Relaxed surfaces of Mg4NiPb (Immm)

Miller indices refer to the conventional cell with roughly a = 5.2 Å, b = 7.1 Å, c = 13.8 Å. A slab's termination, or an adsorbate's site, needn't be the most stable one. Unless it was free, the lattice is the bulk crystal's, which may come from another functional.

A (011) slab (16 Mg, 4 Ni and 4 Pb atoms), relaxed in RPBE:
24
Lattice="5.282 0 0 2.641 7.9044 0 0 0 25.5365" pbc="T T F"
Mg 2.641 1.081 7.394
Mg 2.641 7.14 7.541
Pb 2.641 4.125 7.598
Mg 5.282 2.342 8.572
Mg 5.282 5.752 8.727
Ni 1.429 0.153 9.492
Ni 3.853 0.153 9.492
Mg 2.641 2.477 10.375
Mg 2.641 5.936 10.501
Mg 5.282 1.068 11.391
Pb 5.282 4.144 11.745
Mg 5.282 7.337 11.81
Mg 2.641 3.868 13.727
Pb 2.641 7.06 13.792
Mg 5.282 2.231 14.145
Mg 5.282 5.268 15.036
Mg 2.641 0.823 15.161
Ni 1.429 3.147 16.044
Ni 3.853 3.147 16.044
Mg 2.641 5.453 16.81
Mg 5.282 0.957 16.965
Pb 5.282 7.08 17.938
Mg 5.282 4.065 17.996
Mg 2.641 2.219 18.142

A (011) slab with Cl added as an adsorbate (1 Cl, 16 Mg, 4 Ni and 4 Pb atoms), relaxed in RPBE with the first 15 atoms held:
25
Lattice="5.282 0 0 2.641 7.9044 0 0 0 25.5365" pbc="T T F"
Mg 2.641 1.081 6.144
Pb 2.641 4.125 6.348
Mg 2.641 7.14 6.291
Mg 5.282 2.342 7.322
Mg 5.282 5.752 7.477
Ni 1.429 0.153 8.242
Ni 3.853 0.153 8.242
Mg 2.641 2.477 9.125
Mg 2.641 5.936 9.251
Mg 5.282 1.068 10.141
Pb 5.282 4.144 10.495
Mg 5.282 7.337 10.56
Mg 2.641 3.868 12.477
Pb 2.641 7.06 12.542
Mg 5.282 2.231 12.895
Mg 2.633 0.797 13.848
Mg 5.293 5.207 13.819
Ni 1.459 3.085 14.779
Ni 3.855 3.078 14.871
Mg 5.26 0.869 15.618
Mg 2.663 5.38 15.555
Pb 5.284 6.989 16.526
Mg 5.337 3.953 16.84
Mg 2.586 2.158 16.97
Cl 1.173 2.957 18.8

A (011) slab with Cl added as an adsorbate (1 Cl, 16 Mg, 4 Ni and 4 Pb atoms), relaxed in RPBE with the first 15 atoms held:
25
Lattice="5.282 0 0 2.641 7.9044 0 0 0 25.5365" pbc="T T F"
Mg 2.641 1.081 6.144
Pb 2.641 4.125 6.348
Mg 2.641 7.14 6.291
Mg 5.282 2.342 7.322
Mg 5.282 5.752 7.477
Ni 1.429 0.153 8.242
Ni 3.853 0.153 8.242
Mg 2.641 2.477 9.125
Mg 2.641 5.936 9.251
Mg 5.282 1.068 10.141
Pb 5.282 4.144 10.495
Mg 5.282 7.337 10.56
Mg 2.641 3.868 12.477
Pb 2.641 7.06 12.542
Mg 5.282 2.231 12.895
Mg 5.28 5.2 13.822
Mg 2.641 0.766 13.863
Ni 1.463 3.069 14.807
Ni 3.817 3.068 14.812
Mg 2.638 5.378 15.579
Mg 5.283 0.887 15.675
Pb 5.279 6.959 16.552
Mg 5.282 3.954 16.773
Mg 2.637 2.096 16.96
Cl 5.274 2.31 18.564

A (011) slab with OH added as an adsorbate (1 H, 16 Mg, 4 Ni, 1 O and 4 Pb atoms), relaxed in RPBE with the first 15 atoms held:
26
Lattice="5.282 0 0 2.641 7.9044 0 0 0 25.5365" pbc="T T F"
Mg 2.641 1.081 6.144
Pb 2.641 4.125 6.348
Mg 2.641 7.14 6.291
Mg 5.282 2.342 7.322
Mg 5.282 5.752 7.477
Ni 1.429 0.153 8.242
Ni 3.853 0.153 8.242
Mg 2.641 2.477 9.125
Mg 2.641 5.936 9.251
Mg 5.282 1.068 10.141
Pb 5.282 4.144 10.495
Mg 5.282 7.337 10.56
Mg 2.641 3.868 12.477
Pb 2.641 7.06 12.542
Mg 5.282 2.231 12.895
Mg 5.3 5.214 13.837
Mg 2.63 0.8 13.867
Ni 1.467 3.099 14.754
Ni 3.866 3.085 14.88
Mg 5.253 0.873 15.624
Mg 2.677 5.391 15.559
Pb 5.285 7.001 16.565
Mg 5.38 3.93 16.873
Mg 2.561 2.195 16.984
O 1.266 3.034 18.245
H 1.05 2.808 19.161
